Relaxed surfaces of HgBeTe2 (I-42d)

Miller indices refer to the conventional cell with roughly a = 6.2 Å, c = 11.9 Å. A slab's termination, or an adsorbate's site, needn't be the most stable one. Unless it was free, the lattice is the bulk crystal's, which may come from another functional.

A (110) slab with H added as an adsorbate (4 Be, 1 H, 4 Hg and 8 Te atoms), relaxed in r2SCAN with the first 8 atoms held:
17
Lattice="7.3677 0 0 -2.222 7.0247 0 0 0 21.2445" pbc="T T F"
Te 2.906 6.277 5.704
Te -0.134 2.444 6.117
Hg 2.288 3.714 6.587
Be 7.112 0.11 6.687
Te -1.018 5.919 8.12
Hg 1.636 6.981 8.118
Be -1.015 3.428 8.181
Te 4.011 2.742 8.582
Te 0.342 2.67 10.079
Be 2.617 3.418 10.512
Hg -2.08 6.891 10.615
Te 2.582 5.923 10.672
Be 3.282 0.085 12.094
Hg -0.665 3.679 12.57
Te 3.243 2.386 12.669
H 4.991 2.818 12.733
Te -0.923 6.434 13.128

A (110) slab with H added as an adsorbate (4 Be, 1 H, 4 Hg and 8 Te atoms), relaxed in r2SCAN with the first 8 atoms held:
17
Lattice="7.3677 0 0 -2.222 7.0247 0 0 0 21.2445" pbc="T T F"
Te 2.906 6.277 5.704
Te -0.134 2.444 6.117
Hg 2.288 3.714 6.587
Be 7.112 0.11 6.687
Te -1.018 5.919 8.12
Hg 1.636 6.981 8.118
Be -1.015 3.428 8.181
Te 4.011 2.742 8.582
Te 0.279 2.748 10.189
Be 2.65 3.441 10.538
Te 2.573 5.942 10.603
Hg -2.129 6.95 10.628
Hg 5.889 3.771 12.199
Be 3.671 0.019 12.462
Te 3.488 2.491 12.596
Te -0.844 6.346 12.994
H 2.102 6.584 13.589

A (110) slab with H added as an adsorbate (4 Be, 1 H, 4 Hg and 8 Te atoms, net moment 1 μB), relaxed in r2SCAN with the first 8 atoms held:
17
Lattice="7.3677 0 0 -2.222 7.0247 0 0 0 21.2445" pbc="T T F"
Te 2.906 6.277 5.704
Te -0.134 2.444 6.117
Hg 2.288 3.714 6.587
Be 7.112 0.11 6.687
Te -1.018 5.919 8.12
Hg 1.636 6.981 8.118
Be -1.015 3.428 8.181
Te 4.011 2.742 8.582
Te 0.314 2.757 10.189
Be 2.678 3.43 10.571
Te 2.608 5.92 10.618
Hg -2.125 6.982 10.56
Hg 5.925 3.731 12.17
Be 3.594 0.073 12.329
Te 3.518 2.47 12.643
Te -0.896 6.32 13.036
H 1.471 6.332 13.537

A (110) slab (4 Be, 4 Hg and 8 Te atoms), relaxed in r2SCAN with the first 8 atoms held:
16
Lattice="7.3677 0 0 -2.222 7.0247 0 0 0 21.2445" pbc="T T F"
Te 2.906 6.277 5.704
Te -0.134 2.444 6.117
Hg 2.288 3.714 6.587
Be 7.112 0.11 6.687
Te -1.018 5.919 8.12
Hg 1.636 6.981 8.118
Be -1.015 3.428 8.181
Te 4.011 2.742 8.582
Te 0.324 2.736 10.161
Be 2.664 3.423 10.562
Te 2.663 5.915 10.624
Hg -2.049 6.971 10.628
Be 3.426 0.105 12.058
Hg 5.965 3.713 12.155
Te 3.548 2.438 12.624
Te -0.779 6.274 13.046
